Relaxed structures: amorphous Al34La28Si26Hf12 oxide

A learned potential made each cell by melting and quenching, and DFT then relaxed it at 0 K.

A cell of the glass, with its volume free (Al13Hf4La11O64Si10), relaxed in r2SCAN+rVV10:
102
Lattice="11.1932 0 0 0 11.1932 0 0 0 11.1932" pbc="T T T"
O 5.933 10.821 0
O 8.921 0.172 0.082
O 2.981 0.139 0.189
Al 7.219 0.754 0.159
O 10.672 4.252 0.213
O 8.215 5.921 0.203
O 0.137 8.084 0.624
O 7.726 8.437 0.692
Al 6.162 9.24 0.682
O 5.03 5.623 0.909
Si 10.287 0.496 0.988
Al 4.965 3.905 1.314
Al 10.594 3.468 1.747
O 10.495 10.253 1.729
O 6.874 1.364 1.753
La 4.281 0.335 1.934
O 10.068 1.813 1.858
O 3.559 3.08 1.911
Si 0.271 8.899 2.016
O 1.766 6.305 2.238
La 3.659 7.596 2.247
O 5.297 9.481 2.208
O 1.69 9.627 2.385
O 6.218 3.688 2.55
O 0.941 3.769 2.516
La 7.376 6.055 2.5
O 1.849 1.383 2.749
O 9.539 4.43 2.808
Si 2.266 2.931 2.863
Si 6.751 2.236 3.108
O 5.552 6.938 3.277
O 10.926 8.057 3.28
Al 1.44 11.026 3.468
O 5.635 1.404 3.963
O 8.098 2.475 3.985
La 0.53 5.812 4.072
O 8.062 7.477 4.248
Si 9.013 3.804 4.255
O 2.677 3.55 4.356
O 2.914 11.055 4.381
O 0.023 11.026 4.461
O 3.594 8.525 4.626
La 6.046 8.65 4.742
O 8.055 4.971 4.799
O 10.344 3.502 5.095
La 9.779 9.12 5.101
O 7.833 10.409 5.236
Si 3.226 9.858 5.466
Al 5.244 0.957 5.628
O 9.921 6.64 5.552
Si 8.162 6.458 5.706
La 11.145 1.532 5.946
Si 3.198 3.436 5.898
O 6.436 6.4 5.943
O 4.676 10.498 5.999
O 4.224 2.259 6.191
O 1.022 5.878 6.542
O 1.97 9.745 6.483
O 3.609 4.835 6.613
O 8.08 8.058 6.637
Al 7.826 0.094 6.743
O 1.849 2.962 6.709
O 6.485 1.181 6.834
O 9.327 0.943 7.132
O 8.589 5.68 7.272
O 3.613 7.256 7.313
Hf 5.222 6.056 7.402
O 10.829 8.504 7.358
Hf 10.605 6.568 7.504
Al 2.38 5.972 7.715
O 6.099 4.105 7.793
O 5.808 8.106 8.025
Si 7.363 8.598 7.993
Al 1.301 9.083 8.005
O 7.671 10.176 8.125
Si 1.723 2.982 8.369
Al 7.601 4.775 8.402
O 0.405 2.059 8.483
La 5.336 2.097 8.726
O 1.613 7.382 8.729
O 1.739 4.526 8.817
O 2.834 1.975 9.042
O 2.872 9.829 8.98
O 0.388 10.18 9.144
La 9.481 1.732 9.332
O 8.821 3.989 9.341
O 3.949 5.891 9.294
O 8.145 7.926 9.259
O 6.553 5.859 9.446
Hf 3.86 8.108 9.377
O 10.415 6.352 9.59
Hf 1.865 0.262 9.867
O 7.239 1.718 9.918
La 9.884 9.037 10.31
Al 5.139 5.222 10.376
Al 9.489 5.143 10.498
Al 7.22 7.201 10.595
O 5.556 8.035 10.687
O 5.12 3.492 10.767
O 0.191 0.8 11.029
La 1.371 6.142 10.989
O 2.966 7.753 11.109

A cell of the glass, with its volume free (Al12Hf5La10O61Si9), relaxed in r2SCAN+rVV10:
97
Lattice="11.0488 0 0 0 11.0488 0 0 0 11.0488" pbc="T T T"
Al 3.3 7.914 0.055
O 8.587 2.508 0.197
O 10.297 8.715 0.209
O 6.174 9.604 0.207
O 1.481 1.807 0.285
Al 10.769 1.936 0.351
Al 7.045 3.389 0.388
O 10.733 3.744 0.558
Al 1.194 4.725 0.573
O 0.197 6.197 0.665
O 3.473 9.414 0.888
Hf 9.367 5.341 1.317
O 7.329 4.858 1.357
O 3.185 6.665 1.365
O 6.359 2.266 1.554
Si 9.641 8.627 1.731
O 8.371 9.647 1.733
O 10.416 1.053 1.782
O 8.929 7.188 1.825
Al 6.7 8.978 1.752
O 3.864 1.603 1.911
O 2.125 4.35 2.033
O 4.79 4.609 2.128
O 5.979 7.448 2.131
La 8.297 0.986 2.326
Si 3.312 5.398 2.391
Al 4.972 2.776 2.513
Al 6.267 5.757 2.451
La 1.744 1.49 2.655
O 10.703 8.948 2.867
O 6.08 10.193 2.903
La 3.518 8.526 3.183
O 9.402 4.886 3.296
O 2.154 10.377 3.342
O 3.439 5.943 3.893
O 6.909 5.503 4.041
O 5.099 2.731 4.262
Hf 0.606 9.701 4.42
O 7.922 1.882 4.537
Si 8.458 5.45 4.496
Si 6.306 9.794 4.465
O 0.13 0.67 4.609
O 7.91 9.443 4.627
O 2.063 2.489 4.873
O 5.309 8.603 4.855
Al 6.213 1.754 5.127
O 8.875 6.937 5.086
O 1.879 8.333 5.05
O 5.964 0.024 5.4
Si 8.775 8.463 5.647
Si 0.973 1.594 5.661
La 3.413 4.337 5.841
O 10.292 8.98 5.845
O 8.613 4.553 5.857
O 1.163 5.342 6.093
O 10.885 2.67 6.237
Hf 8.751 2.574 6.265
O 1.672 0.508 6.647
O 6.732 2.078 6.767
O 7.935 8.461 7.035
Al 0.599 4.065 7.081
La 1.183 7.393 7.121
La 4.736 7.969 7.062
O 9.256 0.899 7.292
O 3.344 6.22 7.404
O 2.753 9.283 7.582
O 2.041 3.253 7.672
O 5.083 3.661 7.696
La 7.163 10.844 7.745
La 8.181 6.17 8.026
Si 1.998 10.64 7.995
O 6.05 6.382 8.057
O 8.025 3.359 8.181
O 10.477 4.558 8.242
Si 6.327 2.865 8.431
O 0.506 10.316 8.552
Al 10.184 0.315 8.666
O 5.618 9.411 8.77
O 10.285 7.554 9.027
O 2.807 0.519 9.058
O 6.219 1.374 9.145
La 4.338 5.14 9.376
O 8.924 10.38 9.38
O 10.606 1.793 9.598
Hf 2.233 2.502 9.572
Hf 9.443 3.594 9.61
Al 9.185 8.735 9.796
O 6.377 3.835 9.892
O 7.608 7.931 9.911
O 1.963 7.632 10.02
Si 6.08 8.516 10.039
O 2.014 4.499 10.136
O 3.997 2.685 10.212
O 8.86 5.296 10.344
O 4.852 7.457 10.307
Al 0.319 7.439 10.47
La 4.484 0.472 10.963

A cell of the glass, with its volume free (Al13Hf4La11O64Si10), relaxed in r2SCAN+rVV10:
102
Lattice="11.1328 0 0 0 11.1328 0 0 0 11.1328" pbc="T T T"
O 5.067 9.225 0.261
O 10.542 6.001 0.504
O 7.728 9.972 0.533
O 0.551 2.354 0.749
O 6.972 7.443 0.701
O 4.042 4.417 1.004
Si 6.507 8.965 1.044
Al 10.5 1.08 1.052
O 8.839 1.674 1.105
O 0.398 8.818 1.354
Al 5.723 4.527 1.507
O 5.809 0.439 1.693
O 6.543 2.87 1.884
O 8.66 4.692 1.874
Si 9.894 5.775 1.945
O 2.367 10.698 1.978
Al 8.413 3.025 2.166
La 1.995 4.058 2.159
O 3.834 1.882 2.454
Al 1.657 9.149 2.514
La 9.212 9.453 2.46
O 10.742 0.297 2.566
Si 5.501 1.756 2.592
O 9.258 7.099 2.676
O 6.664 9.034 2.654
O 11.083 5.121 2.9
O 2.965 8.189 3.125
O 5.93 5.026 3.165
Al 3.108 0.466 3.265
O 3.026 5.281 3.622
O 9.304 2.735 3.69
O 8.26 0.333 3.799
La 7.007 6.812 3.862
Al 0.358 0.046 4.059
O 0.742 9.456 4.079
O 4.014 10.402 4.136
O 5.762 1.758 4.176
O 1.809 1.016 4.336
Si 3.775 8.776 4.388
Si 8.979 1.463 4.683
O 5.208 8.184 4.806
O 8.401 8.954 4.758
La 6.379 10.474 4.751
O 1.683 3.617 5.084
La 10.387 4.779 5.13
Si 2.634 4.999 5.134
O 10.388 0.71 5.281
O 8.177 5.153 5.344
O 10.28 7.214 5.488
La 6.152 3.762 5.659
O 1.545 6.096 5.685
Al 1.905 2.051 5.77
O 2.918 8.577 5.773
Si 9.344 8.47 5.95
O 8.22 2.094 5.958
Hf 1.013 8.032 5.964
O 3.903 4.811 6.098
O 6.291 6.292 6.389
O 10.55 9.482 6.437
O 3.278 1.509 6.704
O 5.474 10.904 6.754
Al 10.929 0.047 7.05
O 0.774 1.676 7.077
O 8.449 8.059 7.229
La 4.394 6.934 7.272
Hf 8.035 5.951 7.393
Si 4.675 0.909 7.497
O 9.852 5.022 7.462
O 5.523 2.268 7.728
O 1.38 10.542 7.783
O 1.247 7.767 7.914
O 7.118 4.25 7.963
O 9.635 0.279 8.166
Al 2.136 1.005 8.179
La 9.053 2.58 8.249
Al 2.025 9.153 8.707
O 3.767 0.405 8.77
O 3.707 8.747 8.793
O 4.255 4.63 9.153
La 8.536 9.593 9.192
Hf 5.849 3.446 9.418
O 8.425 6.412 9.405
O 5.819 7.235 9.356
O 7.004 0.019 9.496
La 10.862 6.065 9.488
O 10.818 3.454 9.557
O 1.864 1.812 9.724
O 7.678 2.616 10.039
O 10.562 8.507 9.992
Al 4.449 8.003 10.201
Si 0.953 2.979 10.395
Al 6.992 6.422 10.417
O 1.746 9.748 10.371
Al 3.445 5.122 10.614
O 5.246 1.931 10.669
O 1.815 4.343 10.726
O 3.302 6.83 10.741
O 6.385 4.881 11.014
Si 0.258 9.465 10.987
La 3.682 0.237 11.124
Hf 7.076 1.029 11.126
O 10.487 10.828 11.107

A cell of the glass, with its volume free (Al12Hf5La10O63Si10), relaxed in r2SCAN+rVV10:
100
Lattice="10.9838 0 0 0 10.9838 0 0 0 10.9838" pbc="T T T"
O 6.212 6.009 0.061
O 3.643 4.609 0.177
Al 9.333 9.126 0.324
O 0.379 3.616 0.629
Si 0.394 1.981 0.746
O 5.839 9.623 0.665
O 2.061 1.703 0.894
O 6.381 3.531 0.89
O 8.613 4.696 0.899
O 10.939 6.439 1.025
O 7.503 0.777 1.063
Hf 6.467 7.769 1.136
O 3.101 10.173 1.087
O 4.423 7.233 1.204
Al 10.329 4.843 1.318
O 4.57 1.263 1.533
Al 5.968 0.139 1.616
Si 3.03 0.649 1.712
O 10.611 1.297 1.96
Hf 2.927 8.359 1.99
Al 7.626 3.769 2.079
O 1.028 8.938 2.106
O 9.458 9.109 2.106
La 4.488 3.671 2.289
O 10.416 4.719 3.046
O 8.051 2.476 3.132
O 6.753 7.619 3.102
Si 10.779 8.732 3.078
La 8.764 0.308 3.24
O 2.708 0.763 3.299
O 2.377 6.828 3.277
O 6.377 10.923 3.3
O 6.88 4.674 3.425
O 4.152 8.91 3.495
O 2.549 3.979 3.699
O 10.718 7.301 3.843
Hf 1.107 5.321 3.989
La 8.618 6.343 4.212
Al 5.463 7.991 4.26
O 10.666 9.884 4.261
O 5.326 2.737 4.562
La 4.574 0.168 4.767
La 1.034 1.8 4.751
Hf 7.309 3.148 4.903
Al 2.883 7.434 4.925
O 4.539 6.747 5.084
O 9.082 1.735 5.343
O 8.769 4.42 5.331
O 2.148 8.91 5.395
O 5.95 9.161 5.497
O 0.496 3.978 5.556
O 2.014 6.073 5.715
Al 0.595 9.567 5.803
O 3.101 1.921 6.032
La 4.079 4.366 6.008
O 8.139 7.774 5.989
O 8.19 10.449 6.056
O 0.878 0.243 6.353
Si 7.306 9.094 6.374
Al 10.017 4.183 6.571
Si 8.541 0.948 6.66
O 6.489 4.489 6.67
O 7.065 1.69 6.889
O 10.211 5.939 6.875
O 10.713 8.986 7.243
O 4.522 0.043 7.277
Si 3.547 1.33 7.484
Hf 1.134 5.662 7.55
O 8.782 3.549 7.745
O 9.544 1.031 7.925
O 2.791 4.595 7.925
Si 7.425 4.443 7.99
O 7.079 9.01 7.975
O 4.543 2.469 8.137
O 2.034 7.356 8.063
O 0.183 3.629 8.177
La 9.188 7.534 8.292
Al 6.2 2.032 8.424
O 2.399 1.2 8.593
La 0.64 10.594 8.7
Al 9.933 2.527 8.925
O 7.857 5.627 9.004
O 6.61 3.594 9.159
O 2.922 9.497 9.228
La 5.281 9.73 9.207
Si 2.824 7.905 9.31
O 0.208 6.113 9.418
O 6.697 0.758 9.542
O 4.315 7.257 9.475
La 2.264 3.295 9.702
O 0.187 1.629 10.121
O 8.71 2.334 10.219
O 10.698 8.522 10.329
O 9.078 10.607 10.391
Si 8.055 0.891 10.53
Al 7.215 4.6 10.622
Si 0.472 7.098 10.664
Al 4.463 6.093 10.829
O 2.088 7.47 10.775
O 8.06 8.004 10.964

A cell of the glass, with its volume free (Al13Hf4La11O64Si10), relaxed in r2SCAN+rVV10:
102
Lattice="11.1164 0 0 0 11.1164 0 0 0 11.1164" pbc="T T T"
O 0.903 0.156 0.149
Al 9.551 3.651 0.254
O 9.348 0.666 0.457
O 0.973 8.147 0.511
O 8.13 6.704 0.649
Si 10.95 1.156 0.739
O 3.467 9.572 0.697
O 1.415 4.957 0.805
Al 3.857 2.642 0.878
O 4.364 4.31 1.253
O 4.861 1.321 1.39
La 7.108 1.461 1.407
La 10.79 6.496 1.392
Al 2.298 8.6 1.542
O 3.113 7.01 1.777
O 6.5 10.422 1.762
O 5.68 7.593 1.862
O 9.261 3.736 1.99
La 6.691 5.298 1.966
O 2.529 2.698 2.097
O 10.997 1.459 2.329
Hf 2.656 4.998 2.308
La 7.938 8.673 2.397
O 1.674 9.763 2.703
Si 4.401 7.277 2.802
O 10.387 8.461 2.845
Al 9.861 2.514 3.114
O 6.502 3.242 3.147
La 4.44 10.763 3.184
O 0.987 6.011 3.332
O 7.994 6.581 3.449
O 8.561 1.336 3.517
O 4.485 5.862 3.579
O 3.734 8.503 3.627
Si 0.429 9.298 3.59
Si 2.646 2.497 3.711
O 4.204 2.161 4.086
O 6.124 9.138 4.145
O 2.42 4.004 4.222
O 1.923 1.243 4.342
O 6.236 0.998 4.436
Si 5.729 2.612 4.394
O 10.851 10.468 4.444
O 10.573 2.545 4.707
Si 7.823 0.744 4.818
Al 0.302 0.966 4.825
O 1.231 8.361 4.793
Al 0.628 6.628 4.933
O 8.158 10.281 5.04
Al 8.496 6.535 5.127
Al 2.986 8.674 5.234
O 10.139 7.039 5.445
Si 6.891 9.236 5.534
O 8.211 4.934 5.742
O 3.349 10.282 5.722
O 5.798 3.469 5.768
O 7.717 7.924 5.984
La 3.628 4.996 6.124
O 3.843 7.568 6.238
O 7.879 1.445 6.276
O 1.504 6.052 6.345
O 11.077 0.633 6.545
Al 6.826 4.637 6.728
La 10.125 9.225 6.702
O 6.074 9.959 6.74
La 9.723 3.08 6.881
O 5.665 5.835 7.169
Al 3.608 10.655 7.409
O 1.028 8.588 7.696
O 4.694 0.873 7.818
Hf 6.77 0.457 7.859
O 3.296 3.543 7.886
Al 1.631 6.96 7.867
O 8.362 10.256 7.949
Si 0.596 0.776 8.04
O 10.451 4.844 7.956
Hf 4.819 7.492 8.021
O 2.115 0.225 8.15
O 7.71 4.105 8.169
O 0.419 2.321 8.397
O 3.214 6.536 8.585
O 4.015 9.37 8.636
O 8.425 1.724 8.836
Al 4.218 2.352 8.759
O 10.777 10.816 8.904
O 9.169 7.09 8.989
O 5.942 2.533 9.139
Si 10.26 5.911 9.116
Si 7.464 2.985 9.292
O 0.681 6.445 9.278
O 6.275 7.645 9.541
La 1.547 3.97 9.697
Hf 8.878 10.787 9.837
O 6.818 0.071 9.881
La 1.65 9.575 9.91
Al 7.942 7.497 10.191
O 3.368 2.459 10.32
O 10.043 5.088 10.528
O 7.857 3.356 10.837
O 8.349 9.131 10.795
La 5.494 9.496 10.88
O 10.919 2.614 11.071

A cell of the glass, with its volume free (Al13Hf5La9O61Si9), relaxed in r2SCAN+rVV10:
97
Lattice="10.753 0 0 0 10.753 0 0 0 10.753" pbc="T T T"
O 7.772 1.165 0.378
O 9.865 10.35 0.417
O 7.634 9.142 0.548
Si 1.878 9.919 0.582
Al 4.518 0.636 0.916
La 10.005 7.669 0.894
O 8.696 4.228 1.249
O 3.383 10.077 1.177
O 5.123 5.629 1.291
O 3.692 2.137 1.396
O 10.673 1.737 1.507
O 5.201 8.212 1.534
O 0.529 5.747 1.61
Hf 10.625 3.795 1.718
Si 7.096 1.35 1.83
O 6.424 2.798 1.926
O 1.048 9.874 2.012
O 5.867 0.272 2.068
O 8.111 6.675 2.118
Si 4.618 6.849 2.201
Al 10.195 0.11 2.271
O 2.988 6.921 2.349
Si 8.267 5.112 2.553
O 8.366 0.924 2.776
O 1.682 3.78 2.904
O 9.415 9.268 2.915
Al 3.103 2.67 2.978
La 6.974 8.842 3.053
Hf 1.587 5.817 3.348
O 9.632 4.657 3.45
Al 6.024 3.323 3.542
La 3.06 9.341 3.516
O 2.604 1.15 3.693
O 7.112 4.722 3.693
O 5.241 7.076 3.703
O 4.339 3.698 3.759
O 0.211 7.132 3.903
O 10.523 0.711 4.027
Al 9.792 8.32 4.327
O 6.617 2.035 4.612
Al 1.279 1.101 4.811
Hf 8.674 1.051 4.847
O 2.612 6.97 4.936
O 8.256 7.695 4.908
O 4.653 10.248 5.09
O 7.28 10.339 5.082
O 0.894 5.055 5.397
Al 5.894 0.748 5.588
La 4.787 5.898 5.592
La 8.883 4.943 5.679
O 10.632 8.78 5.82
O 1.898 10.508 5.8
O 1.099 2.411 5.91
O 8.896 2.623 6.041
Hf 0.963 7.127 6.144
Al 3.52 0.008 6.337
O 4.232 1.624 6.34
Si 1.443 3.882 6.411
O 3.092 4.066 6.412
O 9.316 0.192 6.666
O 4.747 7.743 6.802
La 8.032 8.844 6.93
O 7.023 5.771 6.972
O 5.506 3.789 7.054
O 9.948 6.434 7.057
Si 4.084 2.996 7.224
O 6.557 0.886 7.303
O 1.77 7.714 7.828
Hf 8.598 1.697 7.892
O 0.837 4.2 7.851
O 3.619 9.975 7.877
Si 6.649 4.564 8.006
La 0.649 10.124 7.99
Si 4.452 8.583 8.126
O 7.87 3.547 8.284
O 9.817 8.691 8.567
O 5.974 9.108 8.586
O 3.566 2.8 8.693
Al 9.83 6.929 8.719
Al 6.116 0.117 8.852
O 10.228 1.471 8.986
O 7.939 10.687 9.084
O 5.93 5.049 9.348
O 3.957 7.747 9.41
Al 1.156 4.709 9.478
Al 2.235 7.164 9.527
O 0.421 6.332 9.662
O 2.716 5.428 9.843
O 8.518 6.775 9.832
O 5.208 0.832 10.101
O 1.566 0.387 10.301
La 6.354 7.177 10.429
Al 0.33 1.635 10.516
O 0.694 3.422 10.577
La 4.348 3.842 10.632
O 1.573 8.52 10.56
Si 8.333 10.45 10.667
